Relaxed structures: F-43m SiGe(110) on Pmc21 AlInN2(100) [wurtzite (11-20)]

3 cells of SiGe(110) on 2 of AlInN2(100), with [001] along [001]; the film is strained by −1.8% and −2.9% in the plane and +1.7% along its normal. The learned potential PET-MAD placed the film on the substrate, for up to three pairs of terminations. DFT then relaxed up to 6 Å on each side of the interface, with the rest of the substrate held and the rest of the film rigid, and the same atoms of each slab alone.

The strained slab of F-43m SiGe(110) alone (Ge36H6Si36), relaxed in r2SCAN+rVV10:
78
Lattice="5.3682 0 0 0 11.5243 0 0 0 38.4" pbc="T T F"
Ge 2.792 0.544 7.487
Ge 2.792 4.386 7.487
Ge 2.792 8.227 7.487
Si 3.956 2.466 8.306
Si 3.956 6.307 8.306
Si 3.956 10.149 8.306
Si 1.791 0.537 9.739
Si 1.792 4.379 9.739
Si 1.792 8.22 9.739
Ge 0.384 2.458 9.842
Ge 0.384 6.3 9.842
Ge 0.384 10.141 9.842
Ge 3.049 0.536 11.793
Si 4.432 2.457 11.837
Ge 3.049 4.378 11.793
Si 4.432 6.299 11.837
Ge 3.049 8.219 11.793
Si 4.432 10.14 11.837
Si 1.756 0.534 13.809
Ge 0.387 2.454 13.809
Si 1.756 4.375 13.809
Ge 0.387 6.296 13.809
Si 1.756 8.216 13.809
Ge 0.387 10.137 13.809
Ge 3.071 0.534 15.799
Si 4.44 2.454 15.799
Ge 3.071 4.375 15.799
Si 4.44 6.296 15.799
Ge 3.071 8.217 15.799
Si 4.44 10.137 15.799
Si 1.756 0.534 17.788
Ge 0.387 2.454 17.788
Si 1.756 4.375 17.788
Ge 0.387 6.296 17.788
Si 1.756 8.216 17.788
Ge 0.387 10.137 17.788
Ge 3.071 0.534 19.777
Si 4.44 2.454 19.777
Ge 3.071 4.375 19.777
Si 4.44 6.296 19.777
Ge 3.071 8.217 19.777
Si 4.44 10.137 19.777
Si 1.756 0.534 21.767
Ge 0.387 2.454 21.767
Si 1.756 4.375 21.767
Ge 0.387 6.296 21.767
Si 1.756 8.216 21.767
Ge 0.387 10.137 21.767
Ge 3.071 0.534 23.756
Si 4.44 2.454 23.756
Ge 3.071 4.375 23.756
Si 4.44 6.296 23.756
Ge 3.071 8.217 23.756
Si 4.44 10.137 23.756
Si 1.756 0.536 25.742
Ge 0.385 2.456 25.74
Si 1.756 4.377 25.742
Ge 0.385 6.297 25.74
Si 1.756 8.219 25.742
Ge 0.385 10.139 25.74
Ge 3.067 0.537 27.727
Si 4.444 2.458 27.731
Ge 3.067 4.379 27.727
Si 4.444 6.3 27.731
Ge 3.067 8.22 27.727
Si 4.444 10.141 27.731
Si 1.756 0.541 29.713
Ge 0.4 2.462 29.701
Si 1.756 4.383 29.713
Ge 0.4 6.303 29.701
Si 1.756 8.224 29.713
Ge 0.4 10.145 29.701
H 2.685 0.543 30.88
H 4.826 2.464 30.915
H 2.685 4.384 30.88
H 4.826 6.306 30.915
H 2.685 8.225 30.88
H 4.826 10.147 30.915

The interface (Al24Ge36H6In24N48Si36), relaxed in r2SCAN+rVV10:
174
Lattice="5.3682 0 0 0 11.5243 0 0 0 56" pbc="T T F"
In 2.756 0.914 6.594
N 4.811 1.071 6.552
N 2.125 4.695 6.554
In 0.07 4.851 6.591
In 2.756 6.677 6.594
N 4.811 6.833 6.552
N 2.125 10.457 6.554
In 0.07 10.613 6.591
Al 5.357 1.952 8.113
N 1.869 2.113 8.097
N 4.555 3.653 8.097
Al 2.674 3.813 8.113
Al 5.357 7.714 8.113
N 1.869 7.875 8.097
N 4.555 9.415 8.097
Al 2.674 9.576 8.113
In 2.675 1.01 9.776
N 4.859 1.095 9.78
N 2.175 4.669 9.781
In 5.359 4.753 9.777
In 2.675 6.772 9.776
N 4.859 6.857 9.78
N 2.175 10.431 9.781
In 5.359 10.515 9.777
Al 0.011 1.957 11.412
N 1.888 2.109 11.412
N 4.572 3.653 11.412
Al 2.695 3.805 11.412
Al 0.011 7.719 11.412
N 1.888 7.871 11.412
N 4.572 9.415 11.412
Al 2.695 9.568 11.412
In 2.688 1.014 13.056
N 4.87 1.093 13.056
In 0.004 4.748 13.056
N 2.185 4.669 13.056
In 2.688 6.776 13.056
N 4.87 6.855 13.056
N 2.185 10.431 13.056
In 0.004 10.511 13.056
Al 0.011 1.957 14.7
N 1.888 2.109 14.7
N 4.572 3.653 14.7
Al 2.695 3.805 14.7
Al 0.011 7.719 14.7
N 1.888 7.871 14.7
N 4.572 9.415 14.7
Al 2.695 9.568 14.7
In 2.688 1.014 16.344
N 4.87 1.093 16.344
In 0.004 4.748 16.344
N 2.185 4.669 16.344
In 2.688 6.776 16.344
N 4.87 6.855 16.344
N 2.185 10.431 16.344
In 0.004 10.511 16.344
Al 0.011 1.957 17.988
N 1.888 2.109 17.988
N 4.572 3.653 17.988
Al 2.695 3.805 17.988
Al 0.011 7.719 17.988
N 1.888 7.871 17.988
N 4.572 9.415 17.988
Al 2.695 9.568 17.988
In 2.688 1.014 19.633
N 4.87 1.093 19.633
In 0.004 4.748 19.633
N 2.185 4.669 19.633
In 2.688 6.776 19.633
N 4.87 6.855 19.633
N 2.185 10.431 19.633
In 0.004 10.511 19.633
Al 0.022 2.003 21.199
Al 0.017 7.707 21.25
Al 2.704 9.529 21.239
N 1.896 2.129 21.283
Al 2.695 3.829 21.286
N 1.902 7.823 21.342
N 4.585 9.405 21.287
N 4.591 3.709 21.372
N 4.831 1.043 22.74
N 2.195 10.455 22.817
In 2.685 0.99 22.904
N 4.81 6.901 22.89
In 0.037 10.509 22.894
N 2.164 4.638 22.966
In 5.327 4.805 23.103
In 2.628 6.779 23.108
Al 5.364 1.955 24.194
Al 5.294 7.839 24.437
Al 2.669 9.755 24.496
N 1.808 1.978 24.573
Al 2.603 3.708 24.576
N 1.812 8.11 24.627
N 4.559 9.643 24.711
N 4.468 3.453 24.789
Si 0.088 10.33 26.131
Ge 1.12 1.077 26.293
Si 5.19 3.221 26.463
Ge 1.496 4.871 26.475
Si 5.212 6.563 26.483
Ge 1.396 8.39 26.61
Si 2.581 0.933 28.247
Ge 4.078 10.597 28.157
Ge 3.885 2.902 28.396
Si 2.577 4.828 28.537
Ge 4.04 6.655 28.512
Si 2.799 8.636 28.452
Ge 1.334 0.938 30.317
Si 5.288 2.831 30.343
Ge 1.335 8.684 30.346
Si 5.279 10.584 30.286
Ge 1.249 4.772 30.446
Si 0.001 6.74 30.428
Si 2.63 0.957 32.345
Ge 3.999 2.878 32.345
Si 2.63 4.798 32.345
Ge 3.999 6.719 32.345
Si 2.63 8.64 32.345
Ge 3.999 10.56 32.345
Ge 1.315 0.957 34.335
Si 5.314 2.878 34.335
Ge 1.315 4.798 34.335
Si 5.314 6.719 34.335
Ge 1.315 8.64 34.335
Si 5.314 10.56 34.335
Si 2.63 0.957 36.324
Ge 3.999 2.878 36.324
Si 2.63 4.798 36.324
Ge 3.999 6.719 36.324
Si 2.63 8.64 36.324
Ge 3.999 10.56 36.324
Ge 1.315 0.957 38.313
Si 5.314 2.878 38.313
Ge 1.315 4.798 38.313
Si 5.314 6.719 38.313
Ge 1.315 8.64 38.313
Si 5.314 10.56 38.313
Si 2.63 0.957 40.303
Ge 3.999 2.878 40.303
Si 2.63 4.798 40.303
Ge 3.999 6.719 40.303
Si 2.63 8.64 40.303
Ge 3.999 10.56 40.303
Ge 1.315 0.957 42.292
Si 5.314 2.878 42.292
Ge 1.315 4.798 42.292
Si 5.314 6.719 42.292
Ge 1.315 8.64 42.292
Si 5.314 10.56 42.292
Si 2.63 0.959 44.278
Ge 4.001 2.879 44.276
Si 2.63 4.801 44.278
Ge 4.001 6.721 44.276
Si 2.63 8.642 44.278
Ge 4.001 10.562 44.276
Ge 1.319 0.961 46.264
Si 5.31 2.882 46.267
Ge 1.319 4.802 46.264
Si 5.31 6.723 46.267
Ge 1.319 8.643 46.264
Si 5.31 10.565 46.267
Si 2.63 0.964 48.249
Ge 3.986 2.885 48.237
Si 2.63 4.806 48.249
Ge 3.986 6.727 48.237
Si 2.63 8.647 48.249
Ge 3.986 10.568 48.237
H 1.701 0.966 49.416
H 1.701 4.807 49.416
H 1.701 8.649 49.416
H 4.928 2.888 49.451
H 4.928 6.729 49.451
H 4.928 10.57 49.451
